Relaxed point defects in Bi2Sn2O7 (Cc)

Each is one defect in a periodic cell, named by the atoms that it adds and removes. Nearby atoms may have rearranged, and its site needn't be the most stable one. Unless it was free, the lattice is the bulk crystal's, which may come from another functional.

O in place of one Sn atom (Bi24O85Sn23, charge -4), loosely relaxed in r2SCAN:
132
Lattice="6.6002 11.3448 -0.0012 6.6002 -11.3448 -0.0012 -4.5139 0 -12.3813" pbc="T T T"
Sn 5.392 -1.851 -12.356
Sn -1.184 -5.681 -12.332
Bi 2.447 -3.717 -12.345
Bi -4.147 -0.075 -12.348
O 3.36 -9.172 -12.052
O 3.372 -5.919 -12.076
O 3.377 9.125 -12.055
O 3.372 -1.546 -12.028
O 3.403 1.594 -12.049
O 3.399 5.987 -12.018
O -0.736 3.796 -11.862
O -0.6 -3.774 -11.842
O 5.998 0.028 -11.83
O 1.835 -7.485 -10.374
O 5.644 -5.344 -10.403
O -0.901 -1.597 -10.407
O 1.643 -0.026 -10.408
O -0.985 1.565 -10.375
O 5.884 2.222 -10.425
O 1.635 7.677 -10.429
O 5.637 -2.175 -10.339
O 5.842 5.396 -10.348
O 1.92 3.806 -10.199
O 2.236 -3.759 -9.978
O 8.809 -0.052 -9.973
Bi -0.242 3.845 -9.655
Bi -0.195 -3.707 -9.579
Bi 6.411 0.162 -9.548
Sn 6.476 -3.775 -9.354
Sn -0.11 -0.008 -9.347
Sn 6.678 3.795 -9.342
Bi 2.9 1.822 -9.096
Bi 2.98 5.718 -9.145
Bi 3.22 -9.561 -8.993
Bi 3.085 -5.692 -9.008
Bi 3.179 -1.957 -9.017
Bi 2.986 9.41 -9.029
O 4.045 3.767 -8.841
O 4.414 0.125 -8.594
O 4.432 7.509 -8.588
O 4.325 -7.571 -8.357
O 0.905 -1.465 -8.251
O -1.874 -0.009 -8.251
O 7.593 2.234 -8.254
O 0.743 5.973 -8.309
O 1.025 -6.102 -8.18
O 4.733 -3.716 -8.238
O 7.529 -2.431 -8.174
O 0.744 1.532 -8.234
O 5.199 3.733 -7.955
O 3.008 1.91 -6.866
O 3.021 5.689 -6.929
O 2.964 -2.357 -6.784
O 9.54 -1.462 -6.769
O 6.922 -0.02 -6.777
O 3.038 -5.282 -6.711
O 0.339 -3.807 -6.741
O 9.626 1.454 -6.733
O 0.429 3.779 -6.527
Sn 1.104 5.726 -6.262
Sn 1.057 -5.649 -6.159
Sn 4.383 -3.778 -6.17
Sn 0.998 -1.936 -6.247
Sn 7.584 -1.87 -6.171
Sn -2.219 -0.047 -6.184
Bi 4.55 0.3 -6.208
Sn 1.087 1.832 -6.192
Sn 7.632 1.835 -6.21
Bi 4.577 7.322 -6.236
Bi 4.817 -7.561 -6.14
O 5.691 -5.372 -5.855
O -0.955 -1.59 -5.806
O -0.942 1.57 -5.815
O 5.631 -2.25 -5.71
O 8.166 3.76 -5.652
O 8.17 -3.739 -5.552
O 1.574 -0.076 -5.593
O 5.727 1.967 -5.476
O 5.711 5.583 -5.497
O 8.108 -6.015 -4.26
O 3.962 -3.936 -4.166
O 1.409 -2.283 -4.247
O 7.791 -1.407 -4.175
O 10.585 -0.171 -4.183
O 8.174 1.583 -4.222
O 1.408 2.213 -4.197
O 8.031 5.946 -4.14
O 4.262 0.029 -3.89
O 4.151 3.816 -3.87
O 4.263 7.525 -3.88
O 4.519 -7.512 -3.773
Bi 8.711 3.662 -3.451
Bi 2.076 -0.225 -3.376
Bi 8.693 -4.04 -3.327
Bi 5.457 5.598 -3.242
Sn 2.182 -3.79 -3.089
Sn 8.838 0.012 -3.107
Bi 5.227 2.046 -3.137
Sn 2.237 3.755 -3.115
Bi 5.67 -1.677 -2.981
Bi 5.211 -5.521 -2.884
Bi 5.229 9.478 -2.941
Bi 5.565 -9.312 -2.815
O 6.725 3.747 -2.451
O 6.582 -3.679 -2.237
O -0.041 -0.066 -2.23
O 7.043 -7.652 -2.076
O 3.068 -2.223 -2.083
O 9.792 1.518 -2.05
O 2.963 5.416 -2.059
O 7.012 7.561 -2.078
O 3.204 -5.216 -1.965
O 9.781 -1.465 -2.012
O 7.053 -0.066 -2.045
O 3.124 2.237 -2.025
O 5.268 -8.993 -0.595
O 5.265 -6.085 -0.577
O 5.249 -1.449 -0.613
O 5.229 9.044 -0.582
O 5.275 1.568 -0.465
O 5.273 6.003 -0.484
O 9.172 -3.729 -0.361
O 2.566 -0.022 -0.361
O 9.194 3.794 -0.338
Sn 3.313 -1.911 -0.069
Bi 6.91 3.795 -0.053
Sn 3.308 5.708 -0.06
Sn 6.585 7.538 -0.065
Sn 6.666 -7.535 -0.016
Sn 6.581 0.045 -0.012
Sn 3.299 1.876 -0.022
Sn 9.918 1.903 -0.036

O in place of one Sn atom (Bi24O85Sn23, charge -6), loosely relaxed in r2SCAN:
132
Lattice="6.6002 11.3448 -0.0012 6.6002 -11.3448 -0.0012 -4.5139 0 -12.3813" pbc="T T T"
Sn -1.197 -5.658 -12.365
Bi 2.417 -3.842 -12.376
Bi -4.181 0.19 -12.323
O 3.4 -9.112 -12.106
O 3.395 -5.995 -12.134
O 3.351 -1.596 -11.961
O 3.39 6.003 -11.983
O -0.663 3.775 -11.898
O 3.405 9.082 -11.861
O -0.624 -3.779 -11.756
O 5.999 -0.01 -11.803
O 3.442 1.445 -11.792
O 1.693 -7.454 -10.408
O 5.665 -5.376 -10.412
O 5.657 -2.2 -10.354
O -0.836 -1.587 -10.362
O 1.676 0.082 -10.356
O -0.915 1.583 -10.365
O 1.643 7.693 -10.388
O 5.703 2.172 -10.346
O 5.632 5.322 -10.33
O 2.085 3.68 -10.103
O 2.05 -3.873 -9.895
O 8.719 -0.074 -9.905
Bi 6.381 0.022 -9.562
Bi -0.217 3.887 -9.63
Bi -0.251 -3.639 -9.489
Bi 2.961 1.705 -9.426
Sn 6.479 -3.812 -9.324
Sn -0.099 0.005 -9.28
Sn 6.522 3.748 -9.319
Bi 2.905 9.25 -9.2
Bi 2.927 -5.799 -9.109
Bi 3.316 5.428 -9.09
Bi 3.232 -9.627 -9.012
Bi 3.196 -2.067 -9.03
O 4.321 -0.054 -8.572
O 4.381 -7.626 -8.545
O 4.276 7.426 -8.474
O 4.689 -3.687 -8.299
O -1.867 0.093 -8.252
O 7.546 2.272 -8.28
O 0.789 5.997 -8.308
O 0.906 -6.142 -8.21
O 7.458 -2.319 -8.241
O 0.827 -1.546 -8.243
O 0.927 1.476 -8.223
O 4.761 3.86 -8.234
O 2.825 4.992 -6.981
O 2.956 -5.287 -6.826
O 2.95 -2.37 -6.814
O 9.561 -1.487 -6.769
O 9.585 1.453 -6.797
O 6.898 -0.023 -6.66
O 0.286 -3.803 -6.592
O 3.042 2.183 -6.503
O 0.319 3.736 -6.496
Sn 7.604 -5.661 -6.261
Bi 4.706 -7.557 -6.218
Sn 4.322 -3.804 -6.212
Sn 1.013 -1.917 -6.189
Sn 7.619 -1.9 -6.189
Bi 4.603 0.16 -6.232
Sn 1.048 1.822 -6.182
Sn 7.641 1.866 -6.249
Sn 4.297 3.766 -6.151
Sn 7.639 5.682 -6.182
Sn 4.332 11.296 -6.192
O 5.549 -5.418 -6.133
O 5.636 2.158 -6.084
Bi 4.521 7.518 -6.047
O -0.996 1.554 -5.881
O 5.638 5.337 -5.89
O 8.324 -3.785 -5.842
O 5.639 -2.288 -5.813
O -0.959 -1.547 -5.843
O 1.736 -0.061 -5.748
O 8.187 3.762 -5.658
O 3.454 5.877 -4.72
O 7.388 -5.733 -4.2
O 3.942 -3.872 -4.229
O 1.333 -2.252 -4.203
O 7.766 -1.47 -4.181
O 10.511 -0.055 -4.225
O 7.967 1.574 -4.232
O 7.996 5.967 -4.19
O 1.098 1.961 -4.128
O 4.436 3.518 -4.116
O 4.542 -7.517 -3.968
O 4.598 0.042 -3.96
O 4.64 7.849 -3.785
Bi 8.787 -4.256 -3.442
Bi 8.679 3.738 -3.395
Bi 2.177 0.149 -3.346
Bi 5.075 5.497 -3.294
Sn 2.199 -3.774 -3.105
Sn 8.811 0.002 -3.126
Bi 5.747 -9.283 -3.038
Bi 5.653 -1.813 -2.961
Bi 5.479 -5.716 -2.923
Bi 5.323 1.892 -2.882
Bi 5.468 9.484 -2.788
O 6.76 3.803 -2.304
O 6.682 -3.763 -2.162
O 6.66 -7.534 -2.098
O 0.316 0.228 -2.118
O 3.278 1.853 -2.07
O 3.207 5.525 -2.078
O 3.04 -5.304 -1.975
O 3.159 -2.283 -2.023
O 9.825 -1.399 -1.987
O 7.035 -0.152 -2.027
O 9.516 1.576 -1.993
O 7.05 7.769 -2.008
O 5.238 -1.454 -0.546
O 5.2 8.986 -0.546
O 5.289 -9.152 -0.406
O 5.274 -5.973 -0.439
O 5.365 1.553 -0.423
O 9.165 -3.763 -0.278
O 9.182 3.783 -0.284
O 5.371 5.961 -0.345
O 2.552 -0.031 -0.166
Bi 6.86 4.026 -0.079
Sn 3.339 5.691 -0.077
Sn 6.572 -7.544 -0.049
Sn 3.288 -1.928 -0.027
Sn 9.87 -1.867 -0.001
Sn 6.617 -0.021 -0.003
Sn 3.361 1.845 -0.03
Sn 9.892 1.876 -0.023
Sn 6.622 7.581 -0.022

O in place of one Sn atom (Bi24O85Sn23, charge +3, atomic moments summing to 0.9 μB), loosely relaxed in r2SCAN:
132
Lattice="6.6002 11.3448 -0.0012 6.6002 -11.3448 -0.0012 -4.5139 0 -12.3813" pbc="T T T"
Bi -4.093 -0.02 -12.379
Bi 2.476 3.658 -12.358
Sn 5.354 5.716 -12.366
Sn 5.41 -1.868 -12.347
Sn -1.216 1.946 -12.329
O 3.418 1.579 -12.152
O 3.347 -9.116 -12.06
O 3.371 -1.556 -12.013
O 3.348 5.987 -11.977
O 3.389 9.161 -12.033
O 3.376 -5.984 -11.948
O -0.636 -3.734 -11.851
O 5.995 0.028 -11.816
O -0.642 3.829 -11.789
O -0.846 -1.53 -10.457
O 5.857 2.28 -10.476
O 1.7 -7.387 -10.44
O 5.69 -5.358 -10.418
O 1.751 0.212 -10.385
O 5.58 5.327 -10.35
O 1.657 7.691 -10.393
O 5.539 -2.317 -10.344
O -1.096 1.539 -10.331
O 2.245 -3.739 -10.088
O 8.749 -0.02 -10.03
O 2.596 3.429 -9.905
Bi -0.143 -3.478 -9.586
Bi 6.495 0.365 -9.556
Bi -0.202 4.004 -9.555
Bi 2.983 -5.819 -9.461
Sn -0.084 0.015 -9.354
Sn 6.508 -3.837 -9.319
Sn 6.59 3.829 -9.316
Bi 2.874 9.256 -9.184
Bi 3.445 -9.644 -9.091
Bi 3.455 -2.148 -9.117
Bi 3.542 5.452 -9.14
Bi 2.701 1.648 -8.919
O 4.252 0.278 -8.637
O 4.49 -7.529 -8.524
O 4.431 7.507 -8.511
O 0.813 -1.537 -8.335
O 0.759 1.572 -8.325
O 7.403 2.207 -8.306
O 0.683 5.865 -8.256
O 1.032 -6.094 -8.232
O 4.775 -3.734 -8.216
O 7.51 -2.436 -8.198
O -1.812 0.124 -8.214
O 4.913 4.011 -8.183
O 2.991 -2.426 -6.857
O 3.268 2.139 -6.911
O 9.569 -1.576 -6.802
O 9.646 1.459 -6.782
O 2.937 5.118 -6.848
O 6.9 -0.026 -6.664
O 3.059 -5.361 -6.557
O 0.327 -3.793 -6.639
Sn 1.086 -1.875 -6.327
Sn 7.666 1.843 -6.28
Sn 1.072 5.702 -6.264
Bi 4.241 -7.254 -6.167
Sn 4.379 -3.788 -6.167
Sn 7.61 -1.912 -6.201
Bi 4.464 0.327 -6.227
O 0.04 3.513 -6.152
Sn 4.38 3.784 -6.198
Sn 7.631 5.654 -6.192
Bi 4.735 7.614 -6.212
Sn 4.273 11.223 -6.24
O 0.206 2.145 -6.09
O 5.645 -5.464 -5.869
O -0.941 -1.589 -5.93
O 5.679 2.202 -5.795
O 8.265 -3.812 -5.655
O 1.917 -0.109 -5.69
O 8.287 3.75 -5.708
O 5.618 5.372 -5.748
O 5.675 -2.308 -5.649
O -0.937 1.6 -5.536
O 8.045 -6.087 -4.297
O 1.279 -2.217 -4.26
O 8.042 1.546 -4.262
O 3.952 -3.875 -4.168
O 7.827 -1.509 -4.181
O 10.557 -0.151 -4.245
O 3.925 3.551 -4.224
O 7.793 6.089 -4.163
O 4.425 -7.531 -3.797
O 4.046 0.194 -3.798
O 4.498 7.579 -3.789
O 1.346 1.908 -3.695
Bi 2 -0.208 -3.592
Bi 8.752 -4.129 -3.352
Bi 8.741 3.423 -3.276
Sn 2.174 -3.723 -3.155
Bi 5.761 -1.772 -3.165
Sn 8.803 -0.013 -3.15
Sn 2.201 3.713 -3.131
Bi 5.745 -9.267 -2.937
Bi 5.165 -5.561 -2.876
Bi 5.2 2.026 -2.856
Bi 5.753 5.853 -2.946
Bi 5.2 9.51 -2.888
O 6.664 -3.644 -2.407
O 0.321 -0.133 -2.33
O 2.916 -2.021 -2.184
O 6.679 3.687 -2.193
O 6.961 -7.534 -2.138
O 7.006 -0.083 -2.112
O 9.631 1.595 -2.131
O 2.921 5.37 -2.103
O 7.006 7.507 -2.065
O 3.159 -5.122 -1.987
O 9.788 -1.404 -1.995
O 3.321 2.535 -1.889
O 5.286 -9.048 -0.661
O 5.201 -6.077 -0.598
O 5.311 -1.539 -0.565
O 5.224 6.118 -0.627
O 5.253 9.068 -0.579
O 5.263 1.51 -0.518
O 9.144 -3.742 -0.443
O 2.605 0.053 -0.351
O 9.177 3.802 -0.448
Sn 6.599 -7.529 -0.072
Bi 6.904 -3.571 -0.073
Sn 3.319 -1.861 -0.138
Sn 6.616 0.021 -0.065
Sn 9.943 1.893 -0.1
Sn 3.284 5.692 -0.096
Sn 6.598 7.564 -0.017

O in place of one Sn atom (Bi24O85Sn23, charge +1, atomic moments summing to 0.9 μB), loosely relaxed in r2SCAN:
132
Lattice="6.6002 11.3448 -0.0012 6.6002 -11.3448 -0.0012 -4.5139 0 -12.3813" pbc="T T T"
Bi 2.459 -3.767 -12.332
Sn 5.373 -1.833 -12.334
Bi -4.163 -0.062 -12.34
Sn 5.411 5.676 -12.298
O 3.38 -9.129 -12.014
O 3.378 -5.965 -11.988
O 3.342 -1.549 -12.008
O 3.378 1.547 -11.966
O 3.378 6.016 -12.034
O 3.378 9.158 -12.01
O -0.623 3.785 -11.886
O -0.616 -3.763 -11.794
O 5.958 0.054 -11.799
O 1.61 0.225 -10.512
O 1.689 -7.47 -10.371
O 5.664 -5.367 -10.398
O -0.812 -1.519 -10.444
O -1.001 1.569 -10.353
O 5.672 2.261 -10.388
O 1.733 7.624 -10.366
O 5.59 -2.25 -10.328
O 2.114 3.7 -10.31
O 5.536 5.279 -10.267
O 2.241 -3.823 -9.96
O 8.799 0.025 -9.982
Bi 2.971 1.741 -9.594
Bi -0.164 3.99 -9.607
Bi -0.125 -3.464 -9.521
Bi 6.431 0.301 -9.465
Sn 6.515 -3.797 -9.353
Sn -0.048 0.047 -9.319
Sn 6.543 3.803 -9.323
Bi 3.162 5.77 -9.153
Bi 3.478 -9.616 -9.123
Bi 2.949 -5.804 -9.132
Bi 3.441 -2.075 -9.063
Bi 2.93 9.401 -9.089
O 4.39 7.564 -8.637
O 4.485 -7.565 -8.429
O 4.444 0.026 -8.423
O 0.791 5.944 -8.361
O 0.85 -1.524 -8.345
O -1.819 0.108 -8.26
O 0.909 -6.163 -8.163
O 4.776 -3.703 -8.23
O 7.532 -2.422 -8.18
O 1.023 1.487 -8.217
O 4.496 3.751 -8.246
O 7.075 2.239 -8.137
O 3.051 5.77 -6.96
O 9.555 1.449 -6.88
O 3.347 2.385 -6.926
O 4.182 3.412 -6.936
O 3.031 -5.326 -6.752
O 3.018 -2.317 -6.798
O 9.57 -1.467 -6.789
O 0.373 -3.774 -6.731
O 6.916 -0.042 -6.727
O 0.424 3.794 -6.602
Sn 1.047 -1.864 -6.311
Sn 1.126 5.736 -6.3
Bi 4.637 7.441 -6.253
Bi 4.754 -7.469 -6.206
Sn 1.074 -5.647 -6.162
Sn 4.35 -3.806 -6.183
Sn 7.647 -1.9 -6.172
Bi 4.739 -0.043 -6.162
Sn 0.961 1.852 -6.192
Sn 7.636 1.86 -6.195
Sn 4.34 11.331 -6.191
O 5.698 -5.354 -5.906
O -0.907 -1.513 -5.904
O 5.607 -2.181 -5.78
O -1.022 1.616 -5.846
O 1.732 0.028 -5.729
O 8.154 -3.749 -5.553
O 8.173 3.763 -5.61
O 5.686 5.553 -5.617
O 5.786 1.793 -5.208
O 8.114 -6.001 -4.297
O 1.414 -2.216 -4.288
O 8.393 1.526 -4.317
O 3.925 -3.954 -4.188
O 7.806 -1.446 -4.176
O 10.636 -0.218 -4.181
O 1.325 2.262 -4.237
O 7.873 6.024 -4.126
O 4.097 3.751 -3.956
O 4.364 7.411 -3.915
O 4.416 -7.562 -3.749
O 4.434 0.127 -3.611
Bi 8.762 3.463 -3.394
Bi 5.578 5.607 -3.42
Bi 8.733 -4.085 -3.319
Bi 2.045 -0.277 -3.327
Sn 2.147 -3.766 -3.102
Sn 8.892 -0.045 -3.13
Bi 5.045 2.057 -3.124
Sn 2.181 3.783 -3.149
Bi 5.151 -5.518 -2.863
Bi 5.758 -1.726 -2.928
Bi 5.267 9.442 -2.9
Bi 5.584 -9.288 -2.84
O 6.585 3.329 -2.612
O 6.62 -3.746 -2.253
O 0.039 -0.123 -2.279
O 7.004 -7.652 -2.082
O 2.978 -2.156 -2.105
O 7.086 -0.078 -2.106
O 9.7 1.56 -2.067
O 3.082 2.257 -2.058
O 2.919 5.392 -2.054
O 6.967 7.609 -2.083
O 9.808 -1.485 -1.993
O 3.192 -5.134 -1.929
O 5.222 1.494 -0.755
O 5.266 -1.489 -0.65
O 5.247 -9.01 -0.591
O 5.255 -6.065 -0.537
O 5.239 9.087 -0.527
O 2.565 0.004 -0.371
O 9.148 3.815 -0.381
O 5.308 5.997 -0.405
O 9.183 -3.747 -0.35
Sn 3.309 -1.903 -0.081
Sn 6.583 0.032 -0.12
Sn 9.884 1.916 -0.054
Bi 6.846 4.041 -0.081
Sn 3.307 5.682 -0.067
Sn 6.589 7.588 -0.058
Sn 6.633 -7.544 -0.011
Sn 3.305 1.895 -0.024

O in place of one Sn atom (Bi24O85Sn23, charge -1, atomic moments summing to 0.9 μB), loosely relaxed in r2SCAN:
132
Lattice="6.6002 11.3448 -0.0012 6.6002 -11.3448 -0.0012 -4.5139 0 -12.3813" pbc="T T T"
Sn -1.225 -5.637 -12.368
Sn 5.42 -1.856 -12.381
O 3.361 -5.938 -12.058
O 3.381 -1.563 -12.097
O 3.401 1.575 -12.141
O 3.393 9.177 -12.058
O 3.389 -9.08 -12.007
O 3.371 6.023 -11.98
O -0.624 -3.734 -11.896
O 6.026 0.016 -11.886
O -0.626 3.811 -11.899
O 5.691 -5.333 -10.472
O -0.856 -1.538 -10.473
O 5.832 2.209 -10.49
O 1.654 -7.397 -10.383
O 5.498 -2.277 -10.36
O 1.706 0.031 -10.413
O -1.079 1.462 -10.414
O 5.654 5.405 -10.353
O 1.643 7.723 -10.402
O 2.282 -3.768 -9.985
O 8.886 -0.042 -10.014
O 2.171 3.897 -9.968
Bi -0.136 -3.48 -9.602
Bi -0.142 4.089 -9.56
Bi 6.495 0.324 -9.457
Sn 6.47 -3.78 -9.362
Sn -0.024 0.009 -9.359
Sn 6.47 3.789 -9.332
Bi 3.529 -9.656 -9.23
Bi 3.497 5.503 -9.18
Bi 2.909 -5.821 -9.121
Bi 3.399 -2.051 -9.078
Bi 2.897 9.315 -9.133
Bi 3.077 1.926 -8.945
O 4.451 -7.53 -8.483
O 4.502 0.154 -8.498
O 4.604 3.771 -8.5
O 4.507 7.603 -8.502
O 0.694 -1.62 -8.269
O -1.818 0.075 -8.272
O 0.559 5.935 -8.323
O 0.866 -6.168 -8.151
O 4.736 -3.68 -8.235
O 7.508 -2.439 -8.188
O 0.867 1.479 -8.24
O 7.2 2.201 -8.23
O 2.994 5.709 -7.053
O 2.901 -2.438 -6.802
O 9.583 -1.559 -6.769
O 6.92 -0.078 -6.774
O 9.573 1.45 -6.806
O 3.033 1.953 -6.754
O 3.001 -5.351 -6.744
O 0.413 3.752 -6.582
O 0.181 -3.919 -6.523
Sn 0.963 -1.988 -6.258
Sn 1.082 5.711 -6.341
Bi 4.79 -7.558 -6.211
Sn 4.346 -3.828 -6.194
Sn 7.583 -1.915 -6.181
Bi 4.559 0.222 -6.179
Sn 1.066 1.796 -6.2
Sn 7.617 1.806 -6.246
Sn 7.667 5.626 -6.159
Bi 4.456 7.544 -6.246
Sn 4.328 11.325 -6.242
O 5.674 -5.398 -5.841
O -1.025 -1.625 -5.802
O -0.968 1.556 -5.82
O 5.622 -2.306 -5.692
O 8.229 -3.771 -5.6
O 1.537 -0.118 -5.62
O 8.095 3.725 -5.624
O 5.724 1.881 -5.464
O 4.541 4.242 -5.531
O 5.427 5.369 -5.527
O 1.555 5.319 -4.339
O 3.908 -3.995 -4.204
O 1.339 -2.298 -4.234
O 7.789 -1.442 -4.177
O 10.537 -0.18 -4.227
O 8.108 1.562 -4.221
O 1.334 2.236 -4.196
O 4.246 3.894 -4.169
O 7.819 5.987 -4.148
O 4.502 -7.525 -3.826
O 4.404 0.02 -3.75
O 4.419 7.573 -3.81
Bi 2.09 -0.315 -3.354
Bi 8.739 3.549 -3.392
Bi 8.735 -4.076 -3.332
Sn 2.194 3.775 -3.177
Sn 2.172 -3.814 -3.136
Sn 8.808 0.005 -3.11
Bi 5.373 1.924 -3.076
Bi 5.185 9.594 -3.082
Bi 5.711 -1.733 -3.042
Bi 5.673 -9.268 -2.9
Bi 5.188 -5.553 -2.916
Bi 5.684 5.854 -2.848
O 6.692 -3.775 -2.283
O 0.065 -0.017 -2.299
O 6.785 3.792 -2.269
O 7.041 -7.623 -2.093
O 3 -2.222 -2.13
O 6.988 -0.02 -2.104
O 9.724 1.576 -2.119
O 3.287 2.416 -2.13
O 3.01 5.364 -2.127
O 3.156 -5.251 -2.018
O 9.791 -1.451 -2.04
O 7.034 7.466 -2.039
O 5.287 -9.01 -0.65
O 5.268 -1.481 -0.655
O 5.225 -6.077 -0.597
O 5.223 6.139 -0.598
O 2.559 0.037 -0.513
O 5.267 1.532 -0.538
O 5.301 9.125 -0.535
O 9.186 -3.752 -0.448
O 9.189 3.79 -0.336
Sn 3.322 -1.86 -0.129
Sn 3.3 1.931 -0.07
Sn 9.943 1.871 -0.099
Sn 3.279 5.67 -0.102
Sn 6.61 -7.523 -0.018
Bi 6.973 -3.716 -0.017
Bi 0.299 -0.121 -0.027
Sn 6.578 0.008 -0.023
Bi 6.959 3.645 -0.017
Sn 6.604 7.587 -0.008

O in place of one Sn atom (Bi24O85Sn23, charge -3, atomic moments summing to 0.9 μB), loosely relaxed in r2SCAN:
132
Lattice="6.6002 11.3448 -0.0012 6.6002 -11.3448 -0.0012 -4.5139 0 -12.3813" pbc="T T T"
Sn -1.175 -5.688 -12.337
Bi 2.449 -3.731 -12.345
Sn 5.396 -1.846 -12.349
Bi -4.148 -0.072 -12.35
O 3.37 -9.175 -12.066
O 3.383 -5.913 -12.096
O 3.375 -1.541 -11.994
O 3.416 1.6 -12.023
O 3.414 5.988 -11.99
O 3.382 9.125 -12.031
O -0.74 3.797 -11.863
O -0.595 -3.777 -11.836
O 6.003 0.037 -11.822
O 1.881 -7.491 -10.38
O 5.644 -5.34 -10.401
O -0.867 -1.592 -10.413
O 1.673 0.06 -10.368
O -0.984 1.564 -10.369
O 5.899 2.242 -10.427
O 5.874 5.379 -10.356
O 1.676 7.578 -10.386
O 5.681 -2.171 -10.34
O 1.903 3.802 -10.195
O 2.178 -3.758 -9.967
O 8.748 -0.035 -9.967
Bi -0.267 3.843 -9.671
Bi -0.219 -3.729 -9.591
Bi 6.389 0.164 -9.557
Sn 6.728 3.794 -9.371
Sn 6.467 -3.771 -9.345
Sn -0.125 -0.014 -9.339
Bi 2.888 5.781 -9.173
Bi 2.836 1.786 -9.109
Bi 3.208 -9.55 -8.987
Bi 3.096 -5.689 -8.992
Bi 3.147 -1.975 -9.004
Bi 2.987 9.444 -9.001
O 4.076 3.771 -8.827
O 4.323 0.161 -8.67
O 4.342 7.489 -8.665
O 4.298 -7.57 -8.351
O 0.918 -1.454 -8.253
O -1.888 -0.013 -8.253
O 0.753 5.986 -8.308
O 1.019 -6.119 -8.175
O 4.725 -3.728 -8.241
O 7.535 -2.438 -8.171
O 0.752 1.508 -8.226
O 7.565 2.245 -8.247
O 5.164 3.766 -7.983
O 3.002 1.907 -6.879
O 3.014 5.696 -6.947
O 2.961 -2.365 -6.78
O 9.536 -1.457 -6.758
O 6.927 -0.023 -6.771
O 3.035 -5.285 -6.708
O 0.343 -3.811 -6.743
O 9.622 1.453 -6.732
O 0.434 3.774 -6.533
Sn 1.111 5.719 -6.253
Sn 1.059 -5.652 -6.152
Sn 4.385 -3.784 -6.166
Sn 0.995 -1.938 -6.245
Sn 7.576 -1.875 -6.164
Sn -2.216 -0.044 -6.176
Bi 4.544 0.297 -6.219
Sn 1.092 1.834 -6.175
Sn 7.63 1.833 -6.205
Bi 4.572 7.31 -6.245
Bi 4.817 -7.561 -6.138
O 5.698 -5.376 -5.868
O -0.955 -1.591 -5.819
O -0.94 1.573 -5.82
O 5.627 -2.255 -5.71
O 1.578 -0.079 -5.591
O 8.168 3.756 -5.644
O 8.175 -3.741 -5.547
O 5.712 1.975 -5.501
O 5.703 5.566 -5.52
O 8.125 -6.018 -4.259
O 3.959 -3.954 -4.167
O 1.417 -2.282 -4.246
O 7.797 -1.418 -4.164
O 10.592 -0.172 -4.176
O 8.161 1.575 -4.215
O 1.418 2.211 -4.189
O 8.017 5.948 -4.132
O 4.241 0.043 -3.946
O 4.156 3.813 -3.895
O 4.249 7.507 -3.933
O 4.507 -7.512 -3.769
Bi 2.081 -0.226 -3.382
Bi 8.708 3.66 -3.445
Bi 8.701 -4.036 -3.338
Bi 5.457 5.575 -3.266
Bi 5.232 2.056 -3.16
Sn 2.185 -3.789 -3.087
Sn 8.846 0.009 -3.102
Sn 2.251 3.753 -3.114
Bi 5.681 -1.68 -2.954
Bi 5.216 -5.519 -2.887
Bi 5.247 9.48 -2.92
Bi 5.564 -9.311 -2.814
O 6.709 3.74 -2.446
O 6.562 -3.654 -2.229
O -0.068 -0.083 -2.225
O 7.055 -7.651 -2.084
O 3.086 -2.226 -2.081
O 9.796 1.523 -2.051
O 2.99 5.415 -2.063
O 7.023 7.578 -2.067
O 3.21 -5.215 -1.965
O 9.796 -1.463 -2.002
O 7.069 -0.071 -2.031
O 3.148 2.244 -2.023
O 5.277 -8.99 -0.595
O 5.276 -6.084 -0.576
O 5.257 -1.431 -0.59
O 5.238 9.036 -0.553
O 5.293 5.995 -0.465
O 9.178 -3.722 -0.354
O 2.571 -0.024 -0.362
O 5.296 1.581 -0.441
O 9.197 3.796 -0.356
Sn 3.316 -1.912 -0.067
Bi 6.906 3.783 -0.057
Sn 3.32 5.717 -0.062
Sn 6.605 7.534 -0.059
Sn 6.685 -7.532 -0.031
Sn 6.601 0.054 -0.003
Sn 3.308 1.87 -0.025
Sn 9.927 1.913 -0.039
